Relaxed structures from a DFT study of a Si dangling bond (backed by three Si) near the interface of Al2O3 on Si(001)

They can include metastable forms and reference structures, such as a clean host or a free molecule. Learned potentials proposed many of the starting structures, and made any amorphous part.

A reaction's end (Al54H5O94Si104, net moment 1 μB), relaxed in r2SCAN:
257
Lattice="10.8885 0 0 0 10.8885 0 0.0498 0.3116 31.9149" pbc="T T T"
O 9.705 1.702 -0.001
O 1.422 4.294 0.029
O 4.013 7.13 0.12
Si 5.917 10.143 0.155
H 6.365 0.698 0.345
Si 0.221 5.354 0.524
Si 5.083 5.95 0.528
Si 8.366 2.648 0.572
Si 7.788 8.68 0.563
Si 10.662 0.464 0.696
Si 2.536 3.235 0.686
Si 3.029 8.294 0.743
Si 1.367 7.01 1.825
Si 6.801 6.981 1.849
Si 1.422 1.581 1.942
Si 9.569 4.222 1.884
Si 9.448 9.726 1.889
Si 4.076 4.386 1.987
Si 4.367 9.737 1.956
Si 6.961 1.582 2.095
Si 2.873 0.205 3.198
Si 8.2 5.626 3.186
Si 0.019 8.37 3.185
Si 0.008 2.889 3.319
Si 5.488 2.967 3.258
Si 2.691 5.702 3.324
Si 8.21 0.161 3.402
Si 5.547 8.314 3.357
Si 1.441 9.725 4.537
Si 4.144 1.579 4.62
Si 6.861 4.302 4.614
Si 9.555 7.001 4.576
Si 9.588 1.533 4.705
Si 1.376 4.28 4.653
Si 4.109 7.008 4.669
Si 6.866 9.67 4.73
Si 0.106 0.169 5.976
Si 5.483 0.197 6.005
Si 2.764 2.915 5.985
Si 8.197 2.92 5.995
Si 0.016 5.648 5.982
Si 5.492 5.642 5.989
Si 8.246 8.323 6.032
Si 2.751 8.381 5.979
Si 4.138 4.27 7.333
Si 1.403 7.002 7.34
Si 9.624 9.708 7.342
Si 1.424 1.538 7.36
Si 6.854 1.552 7.366
Si 9.561 4.278 7.354
Si 6.851 6.979 7.374
Si 4.11 9.72 7.357
Si 2.762 0.174 8.73
Si 8.244 0.176 8.695
Si 0.035 2.896 8.702
Si 5.481 2.918 8.705
Si 2.778 5.627 8.687
Si 8.21 5.62 8.729
Si 0.061 8.356 8.715
Si 5.483 8.353 8.711
Si 4.131 1.542 10.049
Si 1.408 4.263 10.04
Si 9.575 1.533 10.097
Si 6.852 4.255 10.079
Si 4.138 6.969 10.076
Si 9.574 7.01 10.059
Si 1.399 9.701 10.103
Si 6.876 9.704 10.053
Si 5.53 0.209 11.377
Si 2.748 2.874 11.393
Si 0.047 5.639 11.38
Si 5.536 5.635 11.449
Si 2.763 8.316 11.431
Si 8.215 8.344 11.446
Si 0.031 0.161 11.482
Si 8.179 2.879 11.45
Si 4.166 4.197 12.702
Si 9.544 4.311 12.717
Si 4.189 9.708 12.677
Si 1.408 1.539 12.814
Si 1.385 6.953 12.793
Si 6.836 1.505 12.852
Si 6.907 6.984 12.86
Si 9.525 9.7 12.861
Si 2.823 5.534 14.016
Si 10.846 2.957 14.064
Si 5.529 8.436 14.106
Si 2.856 11.005 14.065
Si 5.45 2.879 14.176
Si 8.272 5.584 14.236
Si 10.878 8.29 14.177
Si 8.153 0.161 14.285
Si 4.15 6.985 15.264
Si 1.447 4.201 15.372
Si 1.439 9.686 15.376
Si 9.501 1.671 15.527
Si 6.827 4.207 15.549
Si 4.102 1.483 15.562
Si 9.6 6.948 15.692
Si 6.768 9.689 15.721
Si 0.461 0.616 16.419
Si 2.163 2.29 16.576
Si 2.672 8.146 16.623
Si 5.682 5.914 16.653
Si 0.52 5.809 16.766
Si 7.954 2.731 17.048
Si 7.974 8.102 17.027
Si 5.59 0.433 17.092
O 1.573 7.024 17.169
O 6.849 6.912 17.296
O 6.964 1.384 17.509
H 0.146 0.327 17.846
H 4.883 5.376 17.772
O 3.603 8.721 17.799
O 2.205 2.35 18.239
O 0.436 5.033 18.208
O 8.526 8.75 18.393
O 8.291 3.34 18.482
O 5.19 0.372 18.729
Al 1.074 3.615 19.246
Al 1.615 0.839 19.28
O 1.499 10.015 19.267
Al 7.026 0.877 19.402
Al 3.741 8.253 19.453
O 8.787 0.601 19.595
O 2.517 4.662 19.583
O 5.44 7.599 19.596
O 0.348 2.042 19.677
O 5.434 4.676 19.823
Al 1.174 6.035 19.753
O 7.929 5.603 19.855
Al 8.651 9.629 19.928
Al 6.266 6.141 20.031
O 2.258 7.462 20
Al 7.629 3.766 20.149
O 10.7 7.191 20.088
O 6.586 2.278 20.318
Al 0.863 8.768 20.344
O 6.911 10.154 20.306
Al 4.441 11.082 20.413
O 2.894 1.031 20.506
Al 9.836 1.59 20.622
Al 3.916 4.407 20.57
O 0.3 4.66 20.579
Al 9.129 6.62 20.698
O 4.293 9.387 20.695
O 10.176 9.615 20.796
Al 6.035 8.699 20.962
O 8.084 8.095 21.076
O 9.077 3.12 21.16
O 4.143 3.013 21.624
O 6.117 6.593 21.783
O 5.232 0.711 21.924
O 10.62 0.914 22.035
O 3.414 5.47 22.002
Al 2.825 1.882 22.06
Al 5.857 2.478 22.066
O 6.936 4.035 22.053
Al 10.44 4.417 22.139
O 1.385 9.197 22.096
O 9.094 5.672 22.223
O 1.537 3.089 22.382
Al 10.65 10.016 22.507
Al 4.661 6.442 22.747
O 6.231 9.117 22.727
O 7.373 1.649 22.909
Al 8.216 8.427 22.88
Al 6.677 10.911 22.908
Al 8.335 3.096 22.971
Al 2.178 4.623 22.977
O 0.723 5.58 23.058
Al 7.231 5.553 23.092
O 3.982 7.947 23.225
O 10.005 8.282 23.163
O 8.363 10.201 23.243
O 2.189 0.864 23.33
O 10.079 3.15 23.442
Al 2.425 8.739 23.394
Al 0.437 1.788 23.502
Al 10.901 6.968 23.943
O 7.688 7.118 23.945
O 5.29 2.699 23.968
O 5.493 5.54 23.981
Al 4.985 9.149 24.246
O 10.767 10.793 24.234
O 7.96 4.324 24.305
O 2.99 4.116 24.439
O 5.736 10.797 24.496
O 1.46 7.819 24.562
Al 4.757 4.177 24.704
O 3.198 9.714 24.723
Al 9.148 10.479 24.829
Al 2.144 0.409 25.082
Al 5.072 1.389 25.092
O 1.037 2.026 25.291
O 10.255 6.139 25.363
Al 8.872 5.039 25.591
Al 7.424 7.651 25.628
O 5.726 8.202 25.555
O 3.443 1.543 25.694
O 8.562 9.039 25.684
Al 2.317 3.115 25.85
O 8.579 0.622 26.167
Al 2.027 8.426 26.176
O 7.718 6.069 26.44
O 1.436 10.206 26.435
O 4.495 4.299 26.484
O 5.87 1.988 26.569
O 1.822 4.843 26.584
O 3.467 7.341 26.662
O 9.861 4.207 26.823
Al 0.27 5.734 26.927
Al 3.377 5.638 27.038
Al 7.363 1.354 27.163
O 0.828 7.507 27.183
Al 5.147 8.033 27.277
Al 8.227 9.72 27.351
O 7.235 8.263 27.628
O 2.749 2.848 27.741
Al 4.729 2.835 27.691
Al 0.406 10.857 27.731
O 4.548 9.475 27.947
O 9.939 9.71 27.94
Al 9.656 2.962 28
O 7.948 2.62 28.198
O 5.636 6.537 28.243
Al 7.605 6.583 28.165
O 7.028 10.847 28.157
O 10.608 1.512 28.337
O 9.448 6.863 28.491
Al 10.647 8.124 28.464
O 0.51 5.216 28.699
O 4.435 1.315 28.798
Al 1.899 4.17 28.838
O 3.309 5.255 28.827
Al 5.364 10.624 28.89
Al 2.699 1.514 28.968
O 5.593 3.765 28.967
O 1.775 10.922 28.95
O 7.951 5.222 29.297
Al 4.988 5.397 29.406
Al 7.277 3.631 29.544
Al 9.807 5.401 29.611
O 9.886 3.509 29.692
O 1.634 2.683 29.891
O 0.529 8.561 29.901
Al 10.838 2.072 30.182
Al 1.344 9.938 30.395
O 5.475 10.229 30.563
O 0.34 0.437 31.038
O 5.49 5.58 31.029
O 8.421 8.471 31.012
H 9.177 7.861 31.068
O 7.512 3.172 31.18
O 10.252 6.075 31.165
H 3.41 2.947 31.514
O 2.546 9.644 31.547

A reaction's end (Al54H5O94Si104, net moment 1 μB), relaxed in r2SCAN:
257
Lattice="10.8885 0 0 0 10.8885 0 0.0498 0.3116 31.9149" pbc="T T T"
O 1.469 4.238 0.037
O 4.05 7.083 0.115
H 7.978 5.947 0.295
Si 0.252 5.287 0.523
Si 5.101 5.882 0.501
Si 7.815 8.831 0.523
Si 6.021 10.442 0.469
Si 8.369 2.599 0.558
Si 10.698 0.464 0.71
Si 2.584 3.19 0.701
Si 3.042 8.234 0.698
Si 7.164 6.701 1.327
Si 6.865 1.349 1.839
Si 1.388 6.958 1.813
Si 9.587 4.165 1.896
Si 9.505 9.716 1.909
Si 1.453 1.558 1.967
Si 4.111 4.347 1.998
Si 4.325 9.679 1.958
Si 2.861 0.154 3.23
Si 5.524 2.848 3.158
Si 8.223 5.605 3.17
Si 0.048 8.323 3.18
Si 0.034 2.859 3.332
Si 2.714 5.664 3.319
Si 8.21 0.16 3.354
Si 5.528 8.338 3.404
Si 6.864 4.235 4.542
Si 4.168 1.543 4.6
Si 9.566 6.974 4.567
Si 1.436 9.679 4.552
Si 9.579 1.515 4.688
Si 1.394 4.257 4.657
Si 4.127 6.965 4.666
Si 6.899 9.665 4.72
Si 0.083 0.132 5.965
Si 5.498 0.176 6.003
Si 2.782 2.88 5.973
Si 8.206 2.909 5.98
Si 0.026 5.624 5.979
Si 5.504 5.57 5.954
Si 2.765 8.346 5.984
Si 8.256 8.294 6.022
Si 1.423 1.505 7.336
Si 4.143 4.236 7.329
Si 9.569 4.256 7.348
Si 6.856 6.931 7.341
Si 1.409 6.974 7.344
Si 4.125 9.692 7.349
Si 9.619 9.679 7.347
Si 6.864 1.539 7.359
Si 2.764 0.147 8.715
Si 8.246 0.157 8.693
Si 0.043 2.869 8.69
Si 5.488 2.896 8.705
Si 2.785 5.598 8.684
Si 8.216 5.598 8.722
Si 0.066 8.333 8.716
Si 5.494 8.312 8.692
Si 4.13 1.518 10.04
Si 1.411 4.237 10.034
Si 6.877 9.675 10.041
Si 9.581 1.513 10.092
Si 6.857 4.236 10.077
Si 4.143 6.946 10.071
Si 9.576 6.989 10.058
Si 1.404 9.681 10.1
Si 5.529 0.182 11.369
Si 2.751 2.853 11.39
Si 8.184 2.86 11.447
Si 0.051 5.617 11.375
Si 5.541 5.616 11.448
Si 2.768 8.297 11.427
Si 8.218 8.326 11.443
Si 0.036 0.144 11.48
Si 4.167 4.18 12.7
Si 9.546 4.295 12.716
Si 4.189 9.691 12.678
Si 1.409 1.524 12.814
Si 6.836 1.485 12.844
Si 1.386 6.936 12.789
Si 6.908 6.97 12.86
Si 9.526 9.685 12.859
Si 2.825 5.52 14.016
Si 10.846 2.943 14.065
Si 5.531 8.424 14.108
Si 2.857 10.993 14.066
Si 5.452 2.862 14.173
Si 8.275 5.573 14.235
Si 10.879 8.277 14.174
Si 8.153 0.147 14.286
Si 4.15 6.975 15.266
Si 1.444 4.193 15.373
Si 1.437 9.676 15.375
Si 9.499 1.66 15.53
Si 6.828 4.195 15.544
Si 4.1 1.473 15.566
Si 9.597 6.944 15.694
Si 6.765 9.682 15.727
Si 0.46 0.606 16.422
Si 2.159 2.285 16.58
Si 2.67 8.139 16.624
Si 5.683 5.902 16.651
Si 0.516 5.805 16.765
Si 7.968 8.097 17.038
Si 5.587 0.43 17.102
Si 7.952 2.727 17.052
O 1.573 7.016 17.171
O 6.847 6.9 17.3
O 6.96 1.383 17.518
H 0.145 0.315 17.849
H 4.884 5.357 17.765
O 3.594 8.723 17.8
O 2.196 2.354 18.243
O 0.422 5.036 18.209
O 8.512 8.75 18.406
O 8.286 3.349 18.482
O 5.186 0.372 18.739
Al 1.606 0.85 19.287
Al 1.06 3.628 19.251
O 1.497 10.026 19.28
Al 7.017 0.884 19.416
Al 3.736 8.265 19.457
O 8.778 0.608 19.606
O 2.503 4.673 19.584
O 5.439 7.619 19.593
O 0.336 2.053 19.678
O 5.423 4.698 19.822
Al 1.164 6.05 19.752
O 7.924 5.616 19.862
Al 8.643 9.634 19.941
Al 6.261 6.158 20.029
O 2.252 7.474 20.005
O 10.693 7.207 20.094
Al 7.629 3.779 20.152
O 6.58 2.296 20.319
O 6.904 10.162 20.327
Al 4.429 0.199 20.425
Al 0.859 8.781 20.358
O 2.884 1.043 20.514
Al 9.828 1.601 20.63
Al 3.906 4.427 20.568
O 0.284 4.681 20.581
Al 9.125 6.632 20.708
O 4.283 9.391 20.711
O 10.171 9.626 20.807
Al 6.028 8.701 20.98
O 8.081 8.107 21.093
O 9.072 3.135 21.166
O 4.132 3.033 21.621
O 6.104 6.623 21.781
O 5.227 0.728 21.926
O 10.618 0.928 22.039
O 3.406 5.497 21.995
Al 2.807 1.91 22.059
Al 5.848 2.498 22.065
O 6.929 4.057 22.054
Al 10.437 4.43 22.148
O 1.378 9.209 22.116
O 9.085 5.688 22.235
O 1.517 3.116 22.368
Al 10.637 10.032 22.52
Al 4.651 6.464 22.75
O 6.221 9.132 22.746
O 7.367 1.666 22.907
Al 8.207 8.442 22.897
Al 6.671 10.927 22.905
Al 8.326 3.116 22.977
Al 2.17 4.645 22.966
O 0.716 5.603 23.067
Al 7.223 5.573 23.1
O 9.997 8.299 23.184
O 8.36 10.219 23.239
O 2.181 0.894 23.337
O 3.98 7.96 23.265
Al 2.426 8.767 23.415
Al 0.422 1.798 23.515
O 10.07 3.164 23.451
O 5.292 2.727 23.957
O 5.485 5.564 23.983
Al 10.902 6.989 23.959
O 7.655 7.144 23.963
O 10.746 10.822 24.243
O 7.953 4.346 24.31
Al 4.984 9.174 24.278
O 2.99 4.117 24.41
O 5.741 10.823 24.501
O 1.462 7.843 24.586
Al 4.747 4.198 24.699
O 3.208 9.757 24.726
Al 9.126 10.502 24.835
Al 2.161 0.45 25.09
Al 5.084 1.421 25.083
O 1.042 2.051 25.297
O 10.241 6.175 25.378
Al 8.866 5.061 25.599
O 5.702 8.279 25.646
O 3.458 1.582 25.707
Al 7.392 7.675 25.653
O 8.519 9.07 25.691
Al 2.305 3.172 25.847
O 8.575 0.651 26.17
Al 2.012 8.448 26.201
O 7.703 6.085 26.444
O 1.445 10.231 26.43
O 4.462 4.327 26.476
O 1.824 4.923 26.507
O 5.883 2.025 26.55
O 9.863 4.22 26.817
O 3.47 7.428 26.752
Al 0.269 5.75 26.93
Al 3.358 5.693 27.039
Al 7.362 1.382 27.166
O 0.827 7.536 27.222
Al 5.179 8.092 27.415
Al 8.209 9.743 27.368
Al 4.705 2.838 27.656
O 2.696 2.88 27.733
O 7.251 8.27 27.67
Al 0.391 10.868 27.715
O 9.932 9.719 27.911
Al 9.67 2.974 27.999
O 7.962 2.641 28.193
Al 7.608 6.576 28.174
O 7.034 10.886 28.18
O 10.616 1.517 28.342
O 5.654 6.53 28.266
O 4.676 9.406 28.38
O 9.456 6.847 28.484
Al 10.616 8.138 28.472
O 4.404 1.327 28.745
O 0.526 5.204 28.68
O 3.295 5.266 28.817
Al 2.676 1.507 28.936
O 5.594 3.75 28.925
Al 1.903 4.165 28.896
O 1.761 10.899 28.935
Al 5.45 10.741 29.104
O 7.957 5.221 29.307
Al 4.975 5.367 29.378
Al 7.268 3.633 29.535
Al 9.819 5.394 29.616
O 9.911 3.509 29.69
O 1.649 2.663 29.912
O 0.34 8.634 29.977
Al 10.844 2.068 30.194
Al 1.338 9.93 30.39
H 9.361 8.748 30.778
O 5.704 10.938 30.821
O 8.422 8.999 30.874
O 5.408 5.451 31.014
O 0.397 0.44 31.063
O 10.347 6.018 31.145
O 7.54 3.171 31.161
O 2.598 9.54 31.447
H 3.449 2.874 31.54
O 9.789 2.001 31.9

A reaction's end (Al54H5O94Si104, net moment 1 μB), relaxed in r2SCAN:
257
Lattice="10.8885 0 0 0 10.8885 0 0.0498 0.3116 31.9149" pbc="T T T"
O 1.422 4.233 0.044
O 4.028 7.07 0.117
Si 0.216 5.298 0.528
Si 5.098 5.896 0.54
Si 5.985 10.431 0.519
Si 8.352 2.579 0.555
Si 10.684 0.446 0.701
Si 2.538 3.187 0.714
Si 3.021 8.227 0.7
Si 7.668 8.793 0.834
Si 6.846 1.343 1.848
Si 1.363 6.955 1.818
Si 9.543 4.168 1.877
Si 6.771 6.938 1.877
Si 9.492 9.706 1.922
Si 1.406 1.556 1.983
Si 4.084 4.338 1.998
Si 4.269 9.677 1.986
Si 2.815 0.15 3.243
Si 5.496 2.838 3.163
Si 8.188 5.578 3.187
Si 0.025 8.312 3.194
Si 10.868 2.865 3.337
Si 2.689 5.66 3.326
Si 8.189 0.149 3.36
Si 5.502 8.267 3.371
Si 4.136 1.533 4.607
Si 6.832 4.213 4.564
Si 9.539 6.957 4.576
Si 1.396 9.676 4.572
Si 9.538 1.516 4.706
Si 1.361 4.251 4.656
Si 4.072 6.968 4.695
Si 6.854 9.642 4.699
Si 0.046 0.132 5.976
Si 5.471 0.154 5.996
Si 2.75 2.874 5.974
Si 8.169 2.898 6.005
Si 5.467 5.566 5.96
Si 10.889 5.615 5.988
Si 2.719 8.34 6.006
Si 8.218 8.287 6.016
Si 1.393 1.5 7.343
Si 4.111 4.227 7.333
Si 6.826 6.924 7.345
Si 9.582 9.669 7.349
Si 6.827 1.517 7.367
Si 9.538 4.251 7.359
Si 1.371 6.968 7.36
Si 4.093 9.686 7.357
Si 2.736 0.143 8.721
Si 8.215 0.144 8.701
Si 0.014 2.863 8.697
Si 5.456 2.883 8.708
Si 2.757 5.591 8.691
Si 8.187 5.595 8.729
Si 0.029 8.327 8.726
Si 5.465 8.306 8.697
Si 4.102 1.511 10.049
Si 1.384 4.23 10.042
Si 6.848 9.665 10.05
Si 9.554 1.503 10.097
Si 6.83 4.226 10.079
Si 4.118 6.937 10.076
Si 9.545 6.983 10.068
Si 1.376 9.675 10.104
Si 5.504 0.175 11.375
Si 2.726 2.847 11.397
Si 8.16 2.853 11.45
Si 0.025 5.612 11.381
Si 2.743 8.29 11.43
Si 10.9 0.137 11.486
Si 5.517 5.608 11.452
Si 8.191 8.32 11.453
Si 4.145 4.173 12.704
Si 9.523 4.286 12.72
Si 4.166 9.682 12.682
Si 1.387 1.516 12.82
Si 6.816 1.477 12.848
Si 1.364 6.929 12.794
Si 6.885 6.961 12.867
Si 9.504 9.677 12.865
Si 2.805 5.514 14.018
Si 10.828 2.938 14.069
Si 5.51 8.417 14.113
Si 2.837 10.984 14.071
Si 5.433 2.855 14.175
Si 8.255 5.565 14.241
Si 10.86 8.27 14.181
Si 8.135 0.141 14.29
Si 4.131 6.967 15.27
Si 1.429 4.186 15.377
Si 1.419 9.669 15.383
Si 9.485 1.653 15.533
Si 6.808 4.188 15.548
Si 4.088 1.462 15.567
Si 9.582 6.933 15.701
Si 6.751 9.672 15.73
Si 0.445 0.602 16.43
Si 2.151 2.277 16.58
Si 2.657 8.133 16.629
Si 5.666 5.896 16.655
Si 0.506 5.798 16.773
Si 7.956 8.088 17.041
Si 5.58 0.421 17.104
Si 7.941 2.723 17.05
O 1.559 7.012 17.184
O 6.834 6.89 17.307
O 6.954 1.376 17.519
H 4.865 5.358 17.772
O 3.592 8.717 17.798
H 0.134 0.313 17.859
O 2.206 2.348 18.243
O 0.425 5.026 18.218
O 8.503 8.744 18.407
O 8.278 3.344 18.48
O 5.186 0.364 18.744
Al 1.617 0.847 19.288
Al 1.079 3.622 19.251
O 1.512 10.022 19.278
Al 7.021 0.881 19.414
Al 3.742 8.267 19.456
O 8.783 0.606 19.605
O 2.524 4.67 19.575
O 5.444 7.621 19.588
O 0.346 2.051 19.677
Al 1.179 6.044 19.749
O 5.444 4.69 19.825
O 7.934 5.616 19.855
Al 8.649 9.633 19.939
Al 6.272 6.16 20.014
O 2.262 7.47 20.008
Al 7.626 3.779 20.147
O 10.705 7.2 20.089
O 6.584 2.288 20.324
O 6.909 10.163 20.334
Al 0.869 8.776 20.352
Al 4.438 11.084 20.427
O 2.895 1.043 20.516
Al 9.836 1.602 20.624
Al 3.922 4.422 20.566
O 0.317 4.672 20.593
Al 9.134 6.631 20.699
O 4.29 9.388 20.715
O 10.182 9.623 20.799
Al 6.034 8.696 20.98
O 8.093 8.105 21.089
O 9.078 3.134 21.16
O 4.147 3.033 21.628
O 6.115 6.624 21.77
O 5.228 0.728 21.934
O 10.635 0.929 22.031
O 3.418 5.491 21.994
Al 2.83 1.9 22.064
Al 5.86 2.497 22.069
O 6.939 4.055 22.054
Al 10.45 4.435 22.149
O 1.391 9.213 22.108
O 9.099 5.687 22.226
O 1.543 3.104 22.39
Al 10.652 10.035 22.509
Al 4.664 6.462 22.742
O 6.232 9.131 22.745
O 7.379 1.665 22.909
Al 8.229 8.438 22.89
Al 6.682 10.925 22.896
Al 8.34 3.114 22.969
Al 2.187 4.641 22.974
O 0.73 5.598 23.073
Al 7.239 5.57 23.093
O 10.017 8.3 23.179
O 8.374 10.219 23.217
O 2.198 0.878 23.336
O 3.995 7.96 23.251
O 10.085 3.16 23.444
Al 2.445 8.769 23.4
Al 0.441 1.797 23.51
O 7.673 7.137 23.948
O 5.314 2.732 23.973
O 5.502 5.567 23.976
Al 10.924 6.992 23.959
O 10.752 10.834 24.238
O 7.977 4.345 24.303
Al 5.004 9.171 24.266
O 3.009 4.135 24.429
O 5.758 10.824 24.5
O 1.487 7.845 24.574
Al 4.769 4.207 24.708
O 3.229 9.745 24.729
Al 9.135 10.495 24.812
Al 2.19 0.451 25.087
Al 5.109 1.422 25.094
O 1.065 2.052 25.3
O 10.267 6.179 25.381
Al 8.893 5.061 25.592
Al 7.411 7.665 25.636
O 5.723 8.275 25.627
O 8.556 9.047 25.649
O 3.478 1.582 25.7
Al 2.331 3.17 25.854
O 8.545 0.6 26.175
Al 2.06 8.457 26.179
O 7.715 6.073 26.431
O 1.48 10.238 26.421
O 4.504 4.339 26.486
O 5.894 2.007 26.58
O 1.853 4.914 26.558
O 3.508 7.429 26.749
O 9.893 4.223 26.814
Al 0.282 5.767 26.949
Al 3.398 5.699 27.056
Al 7.375 1.373 27.196
O 0.878 7.545 27.204
Al 8.239 9.755 27.311
Al 5.213 8.101 27.4
O 7.28 8.277 27.618
O 2.754 2.881 27.738
Al 4.741 2.862 27.684
Al 0.427 10.885 27.696
O 9.967 9.733 27.853
Al 9.694 2.985 27.998
O 7.983 2.658 28.183
Al 7.641 6.589 28.153
O 7.095 10.881 28.241
O 10.627 1.52 28.336
O 5.689 6.553 28.276
O 9.515 6.821 28.399
Al 10.638 8.15 28.418
O 4.714 9.429 28.351
O 0.557 5.217 28.703
O 4.444 1.344 28.79
O 3.342 5.277 28.841
Al 2.712 1.521 28.949
O 5.626 3.782 28.95
Al 1.94 4.181 28.876
O 1.792 10.918 28.925
Al 5.472 10.745 29.124
O 7.99 5.249 29.306
Al 5.024 5.405 29.416
Al 7.306 3.658 29.532
Al 9.846 5.408 29.609
O 9.921 3.518 29.689
O 1.663 2.678 29.894
O 0.346 8.666 29.929
Al 10.863 2.083 30.194
H 8.289 9.866 30.157
O 8.52 8.945 30.331
H 9.499 8.919 30.445
Al 1.358 9.943 30.371
O 5.759 10.886 30.841
O 0.4 0.443 31.046
O 5.525 5.534 31.043
O 7.539 3.161 31.149
O 10.301 6.043 31.155
O 2.603 9.524 31.427
H 3.405 2.868 31.555
O 9.771 1.98 31.887
